Relaxed structures: I4/mmm SnF4(001) on P42/nmc HfO2(001)

4 cells of SnF4(001) on 5 of HfO2(001), with [010] along [120]; the film is strained by −2.0% and −2.0% in the plane and +0.5% along its normal. The learned potential PET-MAD placed the film on the substrate, for up to three pairs of terminations. DFT then relaxed up to 6 Å on each side of the interface, with the rest of the substrate held and the rest of the film rigid, and the same atoms of each slab alone.

The interface (80 F, 35 Hf, 70 O and 20 Sn atoms), relaxed in r2SCAN+rVV10:
205
Lattice="3.5642 7.1284 0 -7.1284 3.5642 0 0 0 51.2" pbc="T T F"
O -5.373 3.572 6.87
O -1.809 3.572 6.87
O 1.755 3.572 6.87
O -1.809 7.136 6.87
O 1.755 7.136 6.87
Hf -1.805 1.789 7.814
Hf -5.369 5.354 7.814
Hf -1.805 5.354 7.814
Hf 1.76 5.354 7.814
Hf -1.805 8.918 7.814
O -0.022 1.791 8.747
O -3.586 5.355 8.747
O -0.022 5.355 8.747
O -3.586 8.92 8.747
O -0.022 8.92 8.747
O -5.367 3.571 9.479
O -1.803 3.571 9.479
O 1.761 3.571 9.479
O -1.803 7.135 9.479
O 1.761 7.135 9.479
Hf -3.588 3.565 10.452
Hf -0.024 3.565 10.452
Hf -3.588 7.129 10.452
Hf -0.024 7.129 10.452
Hf 3.541 7.129 10.452
O -0.004 1.783 11.45
O -3.569 5.347 11.45
O -0.004 5.347 11.45
O -3.569 8.911 11.45
O -0.004 8.911 11.45
O -5.345 3.564 12.048
O -1.78 3.564 12.048
O -5.345 7.129 12.048
O -1.78 7.129 12.048
O 1.784 7.129 12.048
Hf -1.782 1.782 13.062
Hf -5.346 5.346 13.062
Hf -1.782 5.346 13.062
Hf 1.782 5.346 13.062
Hf -1.782 8.911 13.062
O -3.564 1.782 14.1
O 0 1.782 14.1
O -3.564 5.346 14.1
O 0 5.346 14.1
O -3.564 8.911 14.1
O -5.346 3.564 14.599
O -1.782 3.564 14.599
O 1.782 3.564 14.599
O -1.782 7.128 14.599
O 1.782 7.128 14.599
Hf 0 0 15.638
Hf -3.564 3.564 15.638
Hf 0 3.564 15.638
Hf -3.564 7.128 15.638
Hf 0 7.128 15.638
O -3.564 1.782 16.676
O 0 1.782 16.676
O -3.564 5.346 16.676
O 0 5.346 16.676
O -3.564 8.911 16.676
O -5.346 3.564 17.176
O -1.782 3.564 17.176
O 1.782 3.564 17.176
O -1.782 7.128 17.176
O 1.782 7.128 17.176
Hf -1.782 1.782 18.214
Hf -5.346 5.346 18.214
Hf -1.782 5.346 18.214
Hf 1.782 5.346 18.214
Hf -1.782 8.911 18.214
O 0.004 1.793 19.211
O -3.565 5.365 19.24
O 0 5.354 19.248
O -3.563 1.788 19.251
O -3.565 8.901 19.273
O -5.353 3.571 19.714
O -1.788 3.589 19.764
O -1.779 7.139 19.819
O 1.774 7.134 19.773
O 1.786 3.573 19.853
Hf 0.014 0.034 20.78
Hf -3.586 3.592 20.77
Hf -0.029 3.59 20.802
Hf 0.015 7.152 20.833
Hf -3.544 7.173 20.854
O -0.184 1.807 21.699
O -3.653 1.827 21.825
O -3.56 5.367 21.799
O 0.029 5.352 21.851
O -3.572 8.958 21.919
O -5.374 3.643 22.24
O -1.823 3.566 22.404
O 1.75 7.129 22.377
O -1.807 7.157 22.455
O 1.776 3.598 22.572
Hf -1.721 9.034 23.323
Hf -1.64 1.767 23.419
Hf -1.766 5.338 23.364
Hf 1.801 5.427 23.423
Hf -5.156 5.323 23.471
O 0.101 1.666 24.174
O -3.372 5.566 24.371
O -0.007 5.694 24.447
O -0.042 8.426 24.367
O -3.508 8.81 24.561
F -4.988 3.49 24.659
F -1.755 3.525 24.959
F 1.99 7.198 24.969
F -5.419 6.563 25.299
Sn 0.132 7.13 25.961
F -1.641 8.247 26.419
F 1.648 5.469 26.517
F -1.411 5.567 26.58
Sn -3.494 9.004 26.575
F -2.471 1.874 26.737
F -6.466 3.952 26.671
F -3.845 4.345 26.843
Sn -1.931 3.728 26.988
Sn -5.397 5.643 27.046
F -0.023 3.049 27.066
F -3.946 7.042 27.119
F 0.204 7.027 27.854
F -3.397 9.223 28.451
F -0.819 1.05 28.942
F -4.318 2.721 28.939
F -1.817 3.768 28.874
F 1.054 4.533 28.943
F -5.304 5.413 28.916
F -2.478 6.365 28.954
Sn -0.762 0.998 30.828
F -2.546 1.886 30.826
Sn -4.327 2.78 30.828
F 0.129 2.779 30.826
F -6.11 3.668 30.826
F -3.435 4.561 30.826
Sn 1.02 4.563 30.828
F -0.764 5.45 30.826
Sn -2.545 6.345 30.828
F 1.911 6.344 30.826
F -4.328 7.232 30.826
F -1.653 8.126 30.826
F -0.763 0.993 32.733
F -4.327 2.776 32.733
F -1.653 3.671 32.743
F 1.019 4.558 32.733
F -5.217 5.453 32.743
F -2.545 6.34 32.733
F 0.129 7.235 32.743
F -3.435 9.017 32.743
F -2.544 1.888 34.648
F 0.127 2.777 34.648
F -6.108 3.67 34.648
Sn -1.653 3.672 34.649
F -3.437 4.559 34.648
Sn -5.218 5.454 34.649
F -0.762 5.453 34.648
F 1.909 6.341 34.648
F -4.326 7.235 34.648
Sn 0.129 7.236 34.649
F -1.655 8.123 34.648
Sn -3.436 9.018 34.649
F -0.762 0.998 36.564
F -4.326 2.78 36.564
F -1.654 3.667 36.554
F 1.02 4.562 36.564
F -5.218 5.449 36.554
F -2.544 6.344 36.564
F 0.128 7.231 36.554
F -3.436 9.013 36.554
Sn -0.762 0.998 38.471
F -2.546 1.886 38.469
Sn -4.327 2.78 38.471
F 0.129 2.779 38.469
F -6.11 3.668 38.469
F -3.435 4.561 38.469
Sn 1.02 4.563 38.471
F -0.764 5.45 38.469
Sn -2.545 6.345 38.471
F 1.911 6.344 38.469
F -4.328 7.232 38.469
F -1.653 8.126 38.469
F -0.771 0.992 40.367
F -4.335 2.774 40.367
F 1.011 4.556 40.367
F -2.553 6.338 40.367
F -1.663 3.663 40.489
F -5.227 5.445 40.489
F 0.119 7.227 40.489
F -3.445 9.009 40.489
F -2.547 1.874 42.401
F 0.119 2.768 42.397
F -6.112 3.656 42.401
Sn -1.663 3.659 42.385
F -3.445 4.55 42.397
Sn -5.227 5.441 42.385
F -0.765 5.439 42.401
F 1.901 6.332 42.397
F -4.33 7.221 42.401
Sn 0.119 7.224 42.385
F -1.663 8.114 42.397
Sn -3.445 9.006 42.385
F -1.669 3.659 44.265
F -5.233 5.441 44.265
F 0.113 7.223 44.265
F -3.451 9.005 44.265

The strained slab of I4/mmm SnF4(001) alone (80 F and 20 Sn atoms), relaxed in r2SCAN+rVV10:
100
Lattice="3.5642 7.1284 0 -7.1284 3.5642 0 0 0 33.6" pbc="T T F"
F -1.632 3.687 7.169
F -5.201 5.471 7.17
F 0.146 7.254 7.17
F -3.414 9.034 7.169
F -2.185 1.736 9.012
F 0.318 3.137 9.014
Sn -1.634 3.688 9.041
F -6.429 3.858 9.014
F -3.586 4.239 9.011
Sn -5.199 5.47 9.042
F -1.082 5.64 9.014
F 1.761 6.022 9.011
F -3.968 7.083 9.012
Sn 0.148 7.253 9.042
F -1.464 8.484 9.014
Sn -3.416 9.034 9.041
F -1.636 3.688 10.931
F -5.197 5.472 10.932
F 0.151 7.255 10.932
F -3.418 9.036 10.931
F -0.741 1.021 11.159
F -4.308 2.801 11.159
F 1.038 4.583 11.159
F -2.522 6.366 11.159
Sn -0.742 1.022 13.047
F -2.526 1.909 13.046
Sn -4.306 2.804 13.047
F 0.149 2.803 13.046
F -6.09 3.691 13.046
F -3.415 4.585 13.046
Sn 1.04 4.586 13.047
F -0.744 5.473 13.046
Sn -2.524 6.368 13.047
F 1.931 6.367 13.046
F -4.308 7.256 13.046
F -1.633 8.149 13.046
F -0.743 1.017 14.953
F -4.307 2.799 14.953
F -1.632 3.694 14.963
F 1.039 4.581 14.953
F -5.197 5.476 14.963
F -2.525 6.363 14.953
F 0.15 7.258 14.963
F -3.415 9.04 14.963
F -2.524 1.912 16.867
F 0.147 2.8 16.867
F -6.088 3.694 16.867
Sn -1.633 3.695 16.869
F -3.417 4.582 16.867
Sn -5.197 5.477 16.869
F -0.742 5.476 16.867
F 1.929 6.364 16.867
F -4.306 7.258 16.867
Sn 0.149 7.259 16.869
F -1.635 8.147 16.867
Sn -3.415 9.041 16.869
F -0.741 1.021 18.784
F -4.306 2.803 18.784
F -1.634 3.69 18.774
F 1.041 4.585 18.784
F -5.198 5.472 18.774
F -2.523 6.367 18.784
F 0.148 7.254 18.774
F -3.416 9.036 18.774
Sn -0.742 1.022 20.69
F -2.526 1.909 20.689
Sn -4.306 2.804 20.69
F 0.149 2.803 20.689
F -6.09 3.691 20.689
F -3.415 4.585 20.689
Sn 1.04 4.586 20.69
F -0.744 5.473 20.689
Sn -2.524 6.368 20.69
F 1.931 6.367 20.689
F -4.308 7.256 20.689
F -1.633 8.149 20.689
F -0.751 1.015 22.587
F -4.315 2.797 22.587
F 1.031 4.58 22.587
F -2.533 6.362 22.587
F -1.643 3.686 22.709
F -5.207 5.468 22.709
F 0.139 7.25 22.709
F -3.425 9.032 22.709
F -2.527 1.898 24.62
F 0.139 2.791 24.617
F -6.091 3.68 24.62
Sn -1.643 3.683 24.604
F -3.425 4.573 24.617
Sn -5.207 5.465 24.604
F -0.745 5.462 24.62
F 1.921 6.355 24.617
F -4.309 7.244 24.62
Sn 0.14 7.247 24.604
F -1.643 8.137 24.617
Sn -3.425 9.029 24.604
F -1.649 3.682 26.485
F -5.213 5.465 26.485
F 0.133 7.247 26.485
F -3.431 9.029 26.485
